Relaxed structures from a DFT study of N at the asymmetric 35.4° grain boundary (1 -4 1)/(-11 -4 5) (Σ27) in L12 Al3Sc

They can include metastable forms and reference structures, such as a clean host or a free molecule. Learned potentials proposed many of the starting structures, and made any amorphous part.

A form of the boundary (Al291N8Sc97), relaxed in r2SCAN:
396
Lattice="13.5538 0 -0.0052 -6.1608 15.6828 -0.0129 0.9866 -4.374 32.0502" pbc="T T T"
Sc 6.777 0 0
Sc 9.224 5.227 -0.011
Al -3.08 7.841 0
Sc -1.843 10.424 0.007
Al -0.605 13.07 0.019
Al -0.618 1.885 0.463
Al 0.609 4.501 0.479
Al 1.847 7.099 0.487
Al 3.092 9.735 0.493
Al 4.334 12.34 0.484
Al 5.55 14.956 0.476
Sc 5.537 3.764 0.938
Al 6.762 6.39 0.925
Al 4.305 1.148 0.956
Sc 8.006 9 0.964
Al -4.306 11.617 0.969
Sc -3.073 14.23 0.987
Al 9.247 0.445 1.437
Al 10.455 3.052 1.416
Al -1.851 5.682 1.428
Al -0.613 8.275 1.474
Al 0.63 10.885 1.484
Al 1.869 13.506 1.471
Sc 1.825 2.311 1.93
Sc 4.295 7.548 1.93
Al 5.554 10.164 1.937
Sc 6.79 12.796 1.938
Al 3.071 4.916 1.954
Al -5.534 15.399 1.958
Al 6.787 1.6 2.436
Al 7.971 4.21 2.409
Al 9.227 6.833 2.375
Al -3.059 9.45 2.41
Al -1.82 12.048 2.429
Al -0.605 14.685 2.443
Sc 11.706 0.879 2.844
Al -0.639 3.496 2.872
Sc 0.589 6.105 2.903
Al 1.841 8.707 2.906
Sc 3.119 11.347 2.932
Al 4.367 13.951 2.948
Al 4.325 2.656 3.326
Al 5.572 5.392 3.323
Al 3.059 0.141 3.411
Al 6.761 7.975 3.359
Al 8.002 10.613 3.362
Al -4.31 13.23 3.388
Sc 10.436 4.687 3.771
Sc 1.912 15.107 3.85
Al 9.232 2.053 3.853
Al -1.856 7.242 3.904
Sc -0.623 9.81 3.941
Al 0.625 12.492 3.901
Al 1.724 3.867 4.327
Al 5.578 11.766 4.344
Al 0.574 1.32 4.435
Al 3 6.578 4.363
Al 4.32 9.12 4.362
Al 6.816 14.436 4.389
Sc 9.262 8.429 4.729
Al 5.601 0.531 4.849
Al 7.983 5.854 4.819
Al -3.059 11.039 4.814
Sc -1.875 13.655 4.827
Sc 6.681 3.221 4.953
Al 11.67 2.524 5.183
Al 1.897 10.317 5.195
Al 10.574 -0.04 5.29
Al 4.162 4.378 5.318
Al -0.707 5.144 5.364
Al 3.128 12.992 5.424
Al 0.554 7.579 5.582
Al 6.757 9.554 5.709
Sc 3.167 1.732 5.826
Sc 5.492 6.928 5.82
Sc 8.062 12.238 5.757
Al 1.809 -0.792 5.896
Al 9.152 3.719 6.109
Al -0.636 11.486 6.21
Al 7.995 0.926 6.303
Al 10.419 6.207 6.323
Al 0.684 14.024 6.288
Al -1.827 8.651 6.689
Al 5.698 13.285 6.723
Al 0.079 3.165 6.85
Sc 2.024 5.218 6.806
Al 3.055 7.973 6.778
Sc 4.193 10.612 6.881
Al 9.254 10.096 7.006
Sc 12.936 0.38 7.158
Al 8.143 7.584 7.164
N 3.912 12.811 7.241
Al 4.672 -0.633 7.256
Al 10.364 1.906 7.394
Al 7.128 5.206 7.467
Al 1.035 9.781 7.489
Al -2.936 12.645 7.476
Al 4.737 3.909 7.746
Al 6.797 10.88 8.041
Al 2.136 12.596 8.046
Sc 10.078 -0.766 8.09
N 8.687 0.931 8.152
Al 2.083 2.368 8.251
Sc -1.199 5.716 8.379
Al 1.146 7.242 8.476
Sc 7.418 2.722 8.584
Al 9.901 4.306 8.59
Al -0.362 11.851 8.749
N 11.353 1.11 8.79
Al 4.766 1.333 8.845
Al 5.963 7.555 8.834
Sc 2.265 -0.434 8.923
Al -2.6 10.347 8.946
Al 7.304 13.576 8.977
Al 3.629 6.124 9.094
Sc 7.302 -0.345 9.188
Al -1.254 2.823 9.31
Al 8.465 9.095 9.263
Al 1.147 4.56 9.463
Sc 4.614 12.33 9.475
N 2.611 13.823 9.452
Al 2.425 10.485 9.681
Al 9.685 1.463 9.863
Sc -0.18 9.204 9.931
Sc 8.47 6.322 10.028
Al -2.616 7.771 9.954
Al -1.432 14.052 9.977
Al 6.046 4.832 10.124
Al -3.841 12.553 10.158
Sc 3.562 3.368 10.412
Al 4.864 9.601 10.396
Sc 12.186 0.187 10.608
Al 1.09 1.723 10.584
Al 7.269 11.193 10.558
Al 2.371 8.072 10.778
Al -0.169 6.607 10.936
Al 9.681 -1.217 11.004
Al 10.959 5.134 10.985
Sc 1.164 12.819 10.957
Al 8.514 3.642 11.111
Al 6.094 2.062 11.168
Al -1.379 11.423 11.273
Al 3.586 0.6 11.398
Sc -3.81 9.959 11.533
Al 1.107 -0.939 11.595
Sc 4.843 6.964 11.627
Al 7.259 8.468 11.588
Al 2.34 5.475 11.852
Al 5.989 13.281 11.851
Sc -0.145 3.944 11.954
Al 10.98 2.45 12.134
Al 3.569 11.717 12.062
Al 1.105 10.245 12.244
Al 6.061 -0.567 12.254
Sc 8.512 0.979 12.335
Al -1.377 8.758 12.416
Al 9.732 7.269 12.505
Al 7.266 5.802 12.613
Sc -2.596 13.626 12.623
Al 4.818 4.306 12.767
Al 2.332 2.78 12.936
Al -5.054 12.145 12.857
Sc 6.023 10.619 13.025
Al -0.13 1.274 13.095
Al 3.571 9.106 13.151
Al 10.976 -0.194 13.299
Sc 1.091 7.609 13.345
Al 8.479 -1.728 13.421
Al -1.371 6.11 13.47
Sc 9.723 4.612 13.572
Al -0.123 12.481 13.606
Al 7.26 3.137 13.718
Sc 4.823 1.612 13.83
Al -2.591 10.98 13.84
Al 2.338 0.128 14.032
Al 8.478 9.46 13.996
Al 6.016 7.962 14.111
Sc 13.423 -1.379 14.221
Al 3.571 6.466 14.266
Al 1.111 4.956 14.415
Al 4.789 12.798 14.436
Al -1.352 3.46 14.543
Sc 2.336 11.298 14.62
Al 9.734 1.965 14.711
Al -0.124 9.798 14.793
Al 7.259 0.454 14.852
Sc -2.599 8.306 14.942
Al 4.808 -1.036 15.012
Al 8.493 6.798 15.059
Sc 6.034 5.306 15.194
Al -3.822 13.156 15.231
Al 3.578 3.801 15.358
Al 7.26 11.647 15.417
Sc 1.114 2.302 15.514
Al 4.785 10.134 15.595
Al 12.197 0.79 15.665
Al 2.341 8.636 15.749
Sc 9.715 -0.713 15.841
Al -0.131 7.136 15.898
Al 10.961 5.639 16.018
Al 1.103 13.48 16.01
Al 8.498 4.142 16.149
Sc -1.348 11.99 16.205
Al 6.026 2.642 16.297
Al -3.829 10.488 16.381
Al 3.582 1.143 16.451
Sc 7.253 8.975 16.532
Al 1.107 -0.369 16.629
Al 4.79 7.476 16.689
Al 12.189 -1.879 16.815
Sc 2.333 5.972 16.853
Al -0.126 4.48 16.987
Al 3.559 12.313 17.034
Sc 10.967 2.972 17.104
Al 1.108 10.824 17.195
Al 8.492 1.48 17.254
Al -1.366 9.313 17.336
Sc 6.032 -0.02 17.426
Al 9.719 7.817 17.503
Al 3.579 -1.521 17.611
Al 7.257 6.322 17.631
Al 4.796 4.811 17.781
Sc -5.055 12.656 17.825
Al 2.352 3.316 17.935
Al 6.03 11.149 18.015
Al -0.111 1.818 18.05
Al 10.958 0.298 18.206
Sc 3.544 9.666 18.217
Al 1.107 8.14 18.329
Al 8.491 -1.204 18.44
Sc -1.356 6.665 18.474
Al 9.739 5.167 18.576
Al -0.111 13.005 18.625
Sc 7.277 3.668 18.701
Al -2.608 11.472 18.747
Al 4.796 2.171 18.896
Sc 2.345 0.659 19.022
Al 8.497 10.004 18.952
Al 6.035 8.498 19.11
Al 13.422 -0.867 19.19
Al 3.549 6.971 19.28
Sc 10.964 -2.348 19.424
Al 1.101 5.476 19.434
Al -1.365 4.008 19.541
Al 9.744 2.52 19.631
Sc -0.144 10.298 19.712
Al 7.262 1.033 19.803
Al 2.306 11.844 19.792
Al -2.613 8.827 19.913
Al 4.799 -0.439 19.984
Sc 8.512 7.333 20.093
Al 2.379 -2.004 20.196
Al 6.028 5.802 20.195
Sc 3.525 4.314 20.419
Sc 12.177 1.318 20.514
Al 1.109 2.809 20.459
Al 7.26 12.217 20.451
Al 4.781 10.678 20.648
Al 9.746 -0.146 20.773
Al -0.147 7.636 20.935
Al 2.274 9.216 20.878
Al -1.314 12.494 21.043
Sc 7.204 -1.542 21.089
Al 8.536 4.67 21.11
Al -2.592 6.144 21.061
Al 5.997 3.205 21.268
Sc -3.819 11.09 21.438
Al 1.099 0.085 21.488
Al 7.277 9.555 21.462
Sc 4.805 7.909 21.635
Al 3.504 1.676 21.65
Al 12.209 -1.275 21.888
Al 2.321 6.446 21.922
Sc -0.102 4.956 22.018
Al 9.8 -2.774 22.069
Sc 8.547 2.073 22.116
Al 10.984 3.507 22.092
Al -1.318 9.814 22.184
Al 5.942 0.793 22.366
N 5.757 -2.545 22.594
Sc 3.754 -1.053 22.572
Al 7.22 6.718 22.583
Al 9.621 8.454 22.737
Al -0.097 2.182 22.783
Sc 1.065 11.622 22.858
Al 4.738 5.154 22.952
Al 1.063 -2.298 23.069
Al 10.967 0.931 23.1
Sc 6.103 11.712 23.124
Al 2.404 3.723 23.212
Al 3.602 9.945 23.201
Al 8.729 -0.574 23.297
N -2.985 10.168 23.256
Al -1.533 6.972 23.456
Sc 0.949 8.555 23.462
Al 7.221 4.036 23.571
Sc 9.566 5.562 23.667
Al 6.285 8.909 23.795
N -0.319 10.346 23.894
Al 6.231 -1.319 24
Al 1.57 0.398 24.005
Sc -1.711 12.043 23.957
Al 3.63 7.368 24.301
Al 11.303 -1.368 24.57
Al 7.332 1.496 24.557
Al 1.24 6.071 24.58
Al -1.997 9.372 24.652
N 4.455 -1.534 24.806
Al 3.695 11.911 24.79
Al 0.225 3.694 24.882
Sc -4.569 10.897 24.888
Al -0.887 1.182 25.041
Sc 4.175 0.665 25.165
Sc 6.343 6.06 25.241
Al 8.289 8.113 25.196
Al 2.669 -2.007 25.324
Al 5.313 3.305 25.268
Al 10.195 2.626 25.357
Al -2.052 5.071 25.723
Al 0.372 10.351 25.744
Al 7.683 -2.746 25.759
Al 9.004 -0.208 25.836
Al -0.785 7.558 25.937
Sc 2.875 4.35 26.226
Sc 5.201 9.546 26.221
Al 6.559 12.07 26.151
Sc 0.305 -0.96 26.289
Al 1.61 1.724 26.338
Al 7.813 3.698 26.465
Al 5.239 -1.715 26.622
Al 9.075 6.134 26.682
Al 4.206 6.9 26.729
Al -2.207 11.318 26.757
Al 6.47 0.961 26.852
Al -3.302 8.753 26.864
Sc 1.687 8.056 27.093
Sc 10.242 -2.378 27.219
Al 11.426 0.239 27.232
Al 0.384 5.424 27.227
Al 2.766 10.747 27.197
Sc -0.894 2.849 27.318
Al 7.793 9.958 27.611
Al 1.551 -3.159 27.657
Al 2.789 -0.489 27.703
Al 4.047 2.158 27.684
Al 5.367 4.7 27.683
Al 6.643 7.411 27.719
Al 7.742 -1.214 28.145
Sc 8.991 1.467 28.105
Al 10.223 4.036 28.143
Sc 6.455 -3.829 28.197
Al -0.864 9.225 28.193
Sc -2.069 6.591 28.276
Al 5.308 11.137 28.636
Al 12.677 -1.952 28.658
Al 0.366 0.664 28.685
Al 1.606 3.303 28.687
Al 2.796 5.885 28.723
Al 4.043 8.622 28.72
Al 4 -2.673 29.098
Sc 5.248 -0.069 29.114
Al 6.526 2.57 29.14
Sc 7.778 5.173 29.143
Al 9.006 7.782 29.175
Sc -3.338 10.398 29.202
Al 8.972 -3.408 29.603
Al 10.187 -0.771 29.617
Al 11.426 1.828 29.636
Al 0.396 7.068 29.637
Al 1.58 9.678 29.61
Al -0.86 4.445 29.671
Sc 1.577 -1.518 30.108
Al 2.814 1.113 30.109
Sc 4.072 3.73 30.116
Al 5.296 6.362 30.092
Sc 6.543 8.967 30.117
Al 7.74 11.562 30.075
Al 6.498 -2.229 30.575
Al 7.738 0.393 30.562
Al 8.98 3.003 30.572
Al 10.219 5.596 30.619
Al -2.088 8.225 30.63
Al -0.88 10.832 30.61
Sc 11.44 -2.952 31.06
Al 12.674 -0.339 31.077
Sc 0.361 2.277 31.082
Al 1.606 4.887 31.121
Sc 2.83 7.514 31.109
Al 4.063 10.129 31.09
Al 2.818 -3.678 31.571
Al 4.033 -1.062 31.562
Al 5.275 1.543 31.553
Al 6.52 4.179 31.56
Al 7.759 6.777 31.567
Al 8.985 9.393 31.583
Al 8.972 -1.792 32.027

A form of the boundary (Al291N8Sc97), relaxed in r2SCAN:
396
Lattice="13.5538 0 -0.0083 -6.1608 15.6828 0.0107 1.2269 -3.6781 32.1446" pbc="T T T"
Sc 6.777 0 0
Sc -1.846 10.448 0.024
Al -0.615 13.063 0.043
Al -0.607 1.897 0.453
Al 0.622 4.505 0.463
Al 1.858 7.114 0.471
Al 3.08 9.733 0.498
Al 4.32 12.342 0.495
Al 5.55 14.956 0.483
Al 4.301 1.147 0.942
Sc 5.549 3.765 0.936
Al 6.772 6.383 0.94
Sc 7.994 8.983 0.981
Al -4.32 11.603 1.002
Sc -3.092 14.225 0.993
Al 9.253 0.439 1.428
Al 10.483 3.058 1.387
Al -1.831 5.685 1.414
Al -0.607 8.286 1.466
Al 0.617 10.896 1.489
Al 1.849 13.51 1.474
Sc 1.824 2.317 1.929
Al 3.083 4.928 1.923
Sc 4.314 7.551 1.946
Al -5.558 15.397 1.94
Al 5.541 10.165 1.952
Sc 6.767 12.782 1.967
Al 6.784 1.587 2.383
Al 8.006 4.213 2.369
Al 9.237 6.826 2.4
Al -3.078 9.432 2.433
Al -1.829 12.046 2.446
Al -0.617 14.645 2.427
Sc 11.711 0.907 2.832
Al -0.613 3.499 2.909
Sc 0.631 6.121 2.871
Al 1.849 8.714 2.92
Sc 3.094 11.359 2.92
Al 4.328 13.975 2.943
Al 4.318 2.683 3.29
Al 3.035 0.12 3.383
Al 5.575 5.38 3.35
Al 6.781 7.968 3.434
Al 7.987 10.577 3.382
Al -4.324 13.217 3.392
Sc 10.471 4.64 3.739
Al 9.28 2.041 3.856
Al -1.823 7.242 3.861
Sc -0.642 9.835 3.945
Al 0.614 12.504 3.931
Sc 1.865 15.149 3.86
Al 1.79 3.928 4.328
Al 3.051 6.572 4.35
Al 0.52 1.323 4.43
Al 4.324 9.161 4.382
Al 5.523 11.754 4.378
Al 6.78 14.441 4.417
Al 5.54 0.537 4.75
Sc 6.805 3.184 4.759
Sc 9.274 8.407 4.827
Al -3.096 11.049 4.792
Al 8.031 5.807 4.859
Sc -1.889 13.654 4.871
Al 1.881 10.325 5.186
Al 10.564 -0.053 5.273
Al 11.669 2.542 5.342
Al -0.566 5.156 5.327
Al 4.251 4.275 5.436
Al 3.104 13.053 5.388
Al 0.578 7.658 5.553
Sc 2.994 1.678 5.694
Sc 8.002 12.204 5.708
Al 6.753 9.531 5.819
Sc 5.482 6.887 5.873
Al -4.428 14.852 6.008
Al 10.625 6.018 6.106
Al 9.242 3.684 6.183
Al -0.719 11.397 6.35
Al 8.107 1.138 6.4
Al 0.661 14.136 6.366
Al -1.756 8.736 6.62
Al 3.088 8.161 6.713
Al 5.58 13.398 6.694
Al 0.367 3.205 6.803
Sc 2.159 5.43 6.823
Al 5.495 2.086 6.886
Sc 4.226 10.779 6.867
Al 9.282 10.183 7.037
Al 4.589 -0.455 7.285
Sc 12.924 0.53 7.302
Al -3.096 12.799 7.436
Al 7.471 5.803 7.627
Al 1.37 10.116 7.637
Al 9.535 7.595 7.74
Al 4.966 4.556 7.889
Sc 10.244 -0.2 8.116
Al 6.804 10.993 8.088
Al 2.366 12.862 8.058
Al 2.605 2.787 8.182
N 8.63 1.237 8.271
N 5.92 14.391 8.332
Sc -1.179 6.074 8.38
Al 1.187 7.549 8.461
Al 9.915 4.673 8.568
Al 7.668 13.636 8.564
Sc 7.43 3.06 8.654
Al -0.229 12.377 8.713
N 11.501 1.452 8.824
Al 6.156 7.908 8.787
Sc 2.331 -0.052 9.034
Al -2.51 10.699 8.95
Sc 7.378 -0.149 9.119
Al -1.187 3.135 9.113
Al 4.87 1.451 9.246
Al 3.691 6.591 9.155
Al 1.226 4.837 9.437
Al 8.52 9.397 9.364
N 2.896 14.166 9.365
Sc 4.9 12.822 9.521
Al 9.841 2.003 9.606
Al 2.644 10.896 9.791
Sc -0.048 9.622 9.941
Al -2.499 8.153 10.023
Al -1.335 14.455 10.08
Sc 8.599 6.684 10.23
Al -3.68 12.929 10.205
Al 6.19 5.209 10.252
Al 5.059 9.956 10.387
Al 1.183 2.125 10.522
Sc 3.7 3.746 10.49
Sc 12.277 0.514 10.593
Al 7.43 11.598 10.574
Al 2.47 8.449 10.782
Al -0.064 6.971 10.927
Al 9.777 -0.862 11.03
Al 11.075 5.458 11.004
Sc 1.283 13.178 11.019
Al 8.625 3.985 11.16
Al 6.215 2.493 11.324
Al -1.246 11.805 11.304
Al 3.593 0.977 11.571
Sc -3.682 10.34 11.578
Al 1.192 -0.57 11.657
Sc 4.951 7.342 11.686
Al 7.387 8.828 11.693
Al 2.441 5.849 11.876
Sc -0.033 4.303 11.964
Al 6.109 13.649 11.952
Al 11.09 2.804 12.14
Al 3.708 12.109 12.105
Al 6.167 -0.177 12.302
Sc 8.645 1.338 12.333
Al 1.225 10.624 12.29
Al -1.243 9.15 12.458
Al 9.871 7.65 12.591
Al 7.371 6.169 12.719
Sc -2.492 13.993 12.682
Al 4.933 4.685 12.84
Al -4.94 12.512 12.922
Al 2.431 3.158 12.988
Al -0.004 1.638 13.102
Sc 6.148 10.982 13.068
Al 3.685 9.483 13.175
Al 11.09 0.178 13.334
Sc 1.208 7.982 13.37
Al 8.596 -1.359 13.456
Al -1.251 6.478 13.502
Sc 9.843 4.978 13.616
Al -0.005 12.85 13.653
Al 7.385 3.498 13.789
Sc 4.926 1.986 13.914
Al -2.469 11.351 13.895
Al 2.443 0.495 14.108
Al 8.606 9.83 14.057
Al 6.127 8.334 14.178
Sc 13.539 -1.004 14.292
Al 3.683 6.837 14.303
Al 1.215 5.325 14.443
Al 4.905 13.168 14.478
Al -1.241 3.818 14.569
Al 9.846 2.331 14.746
Sc 2.451 11.668 14.663
Al -0.006 10.168 14.84
Al 7.383 0.83 14.892
Sc -2.478 8.677 15.003
Al 4.934 -0.665 15.069
Al 8.615 7.166 15.131
Sc 6.149 5.679 15.27
Al -3.7 13.527 15.288
Al 3.688 4.172 15.402
Al 7.383 12.014 15.463
Sc 1.223 2.672 15.557
Al 4.907 10.51 15.634
Al 12.307 1.165 15.701
Al 2.456 9.005 15.787
Sc 9.828 -0.341 15.885
Al -0.017 7.507 15.938
Al 7.381 -1.832 16.073
Al 11.077 6.009 16.065
Al 8.617 4.512 16.209
Sc -1.227 12.36 16.262
Al 6.144 3.014 16.359
Al -3.706 10.854 16.446
Al 3.693 1.509 16.513
Sc 7.377 9.347 16.59
Al 1.217 0.005 16.684
Al 4.912 7.847 16.745
Al 12.301 -1.508 16.859
Sc 2.451 6.34 16.877
Al -0.015 4.853 17.016
Sc 11.078 3.342 17.144
Al 3.667 12.684 17.078
Al 8.606 1.851 17.307
Al 1.217 11.189 17.255
Al -1.246 9.688 17.401
Sc 6.149 0.351 17.484
Al 9.842 8.201 17.578
Al 3.696 -1.149 17.669
Al 7.385 6.694 17.704
Al 4.917 5.182 17.844
Sc -4.939 13.023 17.855
Al 2.473 3.685 17.969
Al 6.157 11.524 18.039
Al -0.006 2.189 18.09
Sc 3.674 10.033 18.233
Al 11.07 0.668 18.252
Al 1.215 8.521 18.358
Al 8.606 -0.831 18.494
Sc -1.243 7.041 18.531
Al 9.851 5.541 18.645
Al 0.005 13.378 18.691
Sc 7.393 4.037 18.777
Al -2.49 11.841 18.813
Al 4.915 2.536 18.971
Al 8.605 10.381 19.045
Sc 2.452 1.037 19.079
Al 13.54 -0.493 19.224
Al 6.169 8.861 19.159
Al 3.667 7.334 19.307
Al 1.229 5.85 19.428
Sc 11.092 -1.974 19.465
Al -1.271 4.369 19.556
Al 9.843 2.869 19.689
Sc -0.044 10.681 19.814
Al 2.433 12.196 19.845
Al 7.376 1.395 19.857
Al 4.893 -0.09 20.042
Al -2.49 9.215 20.007
Al 2.491 -1.63 20.195
Sc 8.634 7.716 20.183
Al 6.159 6.17 20.271
Al 1.214 3.191 20.454
Sc 3.649 4.677 20.461
Al 7.408 12.589 20.49
Sc 12.282 1.679 20.569
Al 5.007 11.042 20.576
Al 9.846 0.214 20.843
Al 2.385 9.526 20.823
Al -0.025 8.034 20.987
Sc 7.317 -1.159 21.128
Al -2.475 6.561 21.142
Al -1.177 12.881 21.116
Al 8.664 5.048 21.22
Al 6.13 3.57 21.365
Al 1.17 0.421 21.573
Al 7.417 9.894 21.625
Sc -3.677 11.505 21.553
Sc 4.901 8.273 21.657
Al 3.541 2.063 21.76
Al 12.28 -0.91 21.942
Sc 0.002 5.335 21.917
Al 2.411 6.81 21.895
Al 9.935 -2.436 22.067
Al 11.099 3.866 22.124
Sc 8.648 2.397 22.206
Al 5.956 1.123 22.356
Al -1.24 10.016 22.541
Sc 3.701 -0.803 22.626
Al 7.375 7.182 22.71
N 5.705 -2.147 22.782
Al 0.08 2.622 22.782
Al 3.73 10.568 22.901
Al 4.909 5.428 22.992
Al 9.788 8.884 23.034
Sc 1.222 12.168 23.028
Sc 6.269 12.071 23.113
Al 11.11 1.32 23.197
N -2.9 10.567 23.323
Al 8.829 -0.358 23.434
Al 2.444 4.111 23.36
Sc 1.17 8.959 23.493
Al 0.932 -1.617 23.583
Al -1.315 7.346 23.579
Al 7.413 4.47 23.686
N 2.68 -2.372 23.815
Sc 9.78 5.945 23.767
N -0.03 10.782 23.876
Al 5.995 9.232 23.965
Sc -1.644 12.219 24.031
Al 6.235 -0.843 24.089
Al 1.797 1.026 24.059
Al 3.635 7.463 24.258
Al -0.935 4.423 24.407
Al 7.231 1.903 24.51
Al 1.13 6.216 24.52
Al 11.696 -0.78 24.711
Sc -4.324 11.489 24.845
Al 4.011 12.474 24.862
Al -0.682 1.836 25.109
Sc 4.374 1.24 25.28
Sc 6.441 6.589 25.324
Al 8.233 8.814 25.344
Al 3.106 9.933 25.261
Al 5.512 3.858 25.434
Al 3.021 -1.379 25.453
Al 10.357 3.283 25.527
Al 0.493 10.881 25.746
Al 7.939 -2.117 25.781
Al 9.319 0.622 25.797
Al -2.025 6.001 26.041
Al -0.642 8.335 25.964
Al 13.029 -2.833 26.139
Al 1.847 2.488 26.328
Sc 3.119 5.132 26.274
Sc 0.598 -0.185 26.439
Sc 5.606 10.341 26.453
Al 8.022 4.361 26.593
Al 4.349 7.744 26.711
Al 5.497 -1.034 26.759
Al 9.167 6.863 26.82
Al -3.069 9.477 26.805
Al -1.963 12.072 26.874
Al 6.719 1.694 26.961
Sc 10.489 -1.635 27.276
Sc -0.674 3.612 27.32
Al 0.569 6.212 27.288
Al 11.697 0.97 27.355
Sc 1.795 8.835 27.388
Al 3.06 11.482 27.397
Al 1.82 -2.422 27.73
Al 8.08 10.696 27.717
Al 3.077 0.265 27.769
Al 4.277 2.858 27.765
Al 5.549 5.447 27.797
Al 6.811 8.091 27.819
Al 7.987 -0.485 28.216
Sc 9.242 2.184 28.202
Sc 6.735 -3.13 28.287
Al 10.423 4.777 28.286
Al -0.68 9.978 28.291
Sc -1.871 7.379 28.408
Al 1.82 4.051 28.713
Al 12.924 -1.198 28.755
Al 0.614 1.441 28.765
Al 3.025 6.639 28.797
Al 5.565 11.899 28.764
Al 4.282 9.336 28.857
Al 4.272 -1.956 29.204
Sc 5.507 0.66 29.227
Al 6.751 3.305 29.227
Al 9.213 8.52 29.238
Sc 7.969 5.898 29.276
Sc -3.111 11.112 29.315
Al 9.218 -2.626 29.72
Al 10.429 -0.027 29.701
Al 11.678 2.587 29.714
Al -0.637 5.193 29.747
Al 0.595 7.806 29.778
Al 1.816 10.432 29.764
Al 14.158 -3.378 30.207
Sc 1.834 -0.763 30.18
Al 3.059 1.854 30.195
Sc 4.286 4.468 30.201
Al 5.517 7.091 30.224
Sc 6.776 9.702 30.218
Al 6.751 -1.491 30.673
Al 7.983 1.123 30.658
Al 9.208 3.733 30.681
Al 10.432 6.334 30.732
Al -0.653 11.58 30.719
Al -1.882 8.961 30.76
Al 12.92 0.416 31.145
Sc 11.692 -2.206 31.154
Sc 0.606 3.036 31.165
Al 1.829 5.636 31.207
Sc 3.051 8.254 31.211
Al 4.299 10.872 31.205
Al 5.521 2.286 31.649
Al 3.051 -2.937 31.664
Al 4.28 -0.323 31.652
Al 6.742 4.905 31.676
Al 7.978 7.514 31.683
Al 9.207 10.122 31.694
Al 9.215 -1.044 32.104
Sc 10.446 1.57 32.123
Al -1.854 4.163 32.145
